Relaxed surfaces of NiFeIr2 (I-4m2)

Miller indices refer to the conventional cell with roughly a = 3.7 Å, c = 7.5 Å. A slab's termination, or an adsorbate's site, needn't be the most stable one. Unless it was free, the lattice is the bulk crystal's, which may come from another functional.

A (112) slab (5 Fe, 10 Ir and 5 Ni atoms, net moment 20.6 μB), relaxed in r2SCAN:
20
Lattice="4.5843 0 0 0 5.2327 0 0 0 22.9136" pbc="T T F"
Fe 2.332 1.275 7.132
Ir 0.016 2.671 7.228
Ir 2.302 3.887 7.209
Ni 0.044 5.229 7.225
Ir 3.09 0.016 9.3
Ir 0.806 1.305 9.283
Ni 3.098 2.612 9.341
Fe 0.803 3.927 9.31
Ni 1.598 0.004 11.457
Fe 3.89 1.305 11.457
Ir 1.598 2.618 11.457
Ir 3.89 3.937 11.457
Ir 0.106 0.016 13.614
Ir 2.39 1.305 13.631
Ni 0.098 2.612 13.573
Fe 2.393 3.927 13.603
Ir 3.18 2.671 15.686
Ir 0.894 3.887 15.704
Ni 3.152 5.229 15.689
Fe 0.864 1.275 15.782

A (101) slab (4 Fe, 8 Ir and 4 Ni atoms, net moment 16.9 μB), relaxed in r2SCAN with the first 6 atoms held:
16
Lattice="3.7001 0 0 -1.85 4.1945 0 0 0 26.7727" pbc="T T F"
Ir 0 1.746 11.311
Ir 1.85 3.436 12.141
Ni 1.85 0.93 12.971
Fe 0 2.62 13.801
Ir 0 0.114 14.632
Ir 1.85 1.804 15.462
Fe 1.85 1.835 7.311
Ir 0 3.393 8.086
Ir 0 0.893 8.733
Ni 1.85 2.582 9.678
Fe 1.85 0.065 10.497
Ni 0 3.454 16.25
Fe 0 0.934 17.102
Ir 1.85 2.693 17.993
Ir 1.85 0.189 18.665
Ni 0 1.836 19.405

A (213) slab (8 Fe, 16 Ir and 8 Ni atoms, net moment 34.4 μB), relaxed in r2SCAN with the first 12 atoms held:
32
Lattice="4.5843 0 0 1.4932 8.1378 0 0 0 25.0263" pbc="T T F"
Ir 5.383 5.742 10.614
Ni 3.091 7.003 10.959
Fe 3.89 0.127 11.304
Ir 1.598 1.389 11.65
Ir 3.89 2.651 11.995
Ni 1.598 3.913 12.34
Fe 3.89 5.174 12.686
Ir 1.598 6.436 13.031
Ir 3.89 7.698 13.377
Ni 4.689 0.822 13.722
Fe 2.397 2.084 14.067
Ir 4.689 3.345 14.413
Fe 2.428 1.339 7.305
Ir 4.606 2.628 7.643
Ir 2.306 3.787 7.916
Ni 4.621 5.064 8.266
Fe 2.307 6.304 8.516
Ir 4.556 7.577 8.913
Ir 0.79 0.647 9.115
Ni 3.098 1.95 9.619
Fe 0.8 3.218 9.948
Ir 3.095 4.506 10.282
Ir 2.386 4.575 14.754
Ni 4.666 5.859 15.065
Fe 2.371 7.124 15.425
Ir 3.209 0.302 15.871
Ir 0.929 1.513 16.118
Ni 3.166 2.777 16.421
Fe 0.859 3.989 16.833
Ir 3.168 5.305 17.096
Ir 5.454 6.472 17.391
Ni 3.156 7.734 17.679

A (111) slab (18 Fe, 36 Ir and 18 Ni atoms, net moment 77.3 μB), relaxed in r2SCAN:
72
Lattice="5.2327 0 0 0 15.9409 0 0 0 25.4412" pbc="T T F"
Ir 2.645 15.831 7.299
Ni 0.038 15.858 7.281
Fe 1.269 5.684 7.805
Fe 3.971 13.714 7.78
Ir 3.895 5.671 7.941
Ir 1.337 13.728 7.874
Ni 2.593 3.567 8.449
Ir 5.176 3.542 8.473
Ni 0.011 11.579 8.457
Ir 2.561 11.559 8.481
Fe 1.315 1.378 8.94
Ir 3.93 1.36 8.918
Fe 3.973 9.381 8.961
Ir 1.352 9.347 9.057
Ir 2.598 7.184 9.488
Ni 0.006 7.161 9.556
Ni 2.625 15.093 9.703
Ir 5.224 15.093 9.67
Ir 1.308 4.92 10.217
Fe 3.913 4.889 10.279
Fe 1.308 12.877 10.285
Ir 3.936 12.88 10.255
Ni 0.003 2.697 10.912
Ir 2.605 2.671 10.881
Ni 2.622 10.672 10.886
Ir 5.214 10.658 10.853
Ir 3.925 8.44 11.445
Ir 1.305 0.488 11.499
Fe 3.927 0.507 11.47
Fe 1.306 8.449 11.458
Ir 5.229 6.247 12.088
Ni 2.613 6.262 12.072
Ir 2.617 14.231 12.131
Ni 5.228 14.229 12.132
Fe 1.315 4.045 12.721
Ir 3.916 4.045 12.721
Ir 1.304 12.016 12.721
Fe 3.923 12.016 12.721
Ir 2.617 9.801 13.31
Ni 5.228 9.803 13.31
Ni 2.613 1.829 13.369
Ir 5.229 1.843 13.353
Ir 1.305 7.603 13.942
Fe 3.927 7.584 13.971
Fe 1.306 15.583 13.984
Ir 3.925 15.591 13.996
Ni 0.003 5.394 14.529
Ir 2.605 5.42 14.56
Ni 2.622 13.36 14.555
Ir 5.214 13.374 14.588
Ir 1.308 3.171 15.224
Fe 3.913 3.202 15.162
Fe 1.308 11.155 15.156
Ir 3.936 11.152 15.186
Ni 2.625 8.939 15.738
Ir 5.224 8.939 15.771
Ni 0.006 0.93 15.885
Ir 2.598 0.907 15.953
Ir 1.352 14.685 16.384
Fe 1.315 6.713 16.501
Ir 3.93 6.731 16.523
Fe 3.973 14.651 16.48
Ni 2.593 4.524 16.992
Ir 5.176 4.549 16.968
Ni 0.011 12.453 16.985
Ir 2.561 12.473 16.96
Ir 3.895 2.42 17.5
Fe 1.269 2.407 17.636
Ir 1.337 10.304 17.567
Fe 3.971 10.318 17.661
Ir 2.645 8.201 18.142
Ni 0.038 8.174 18.16
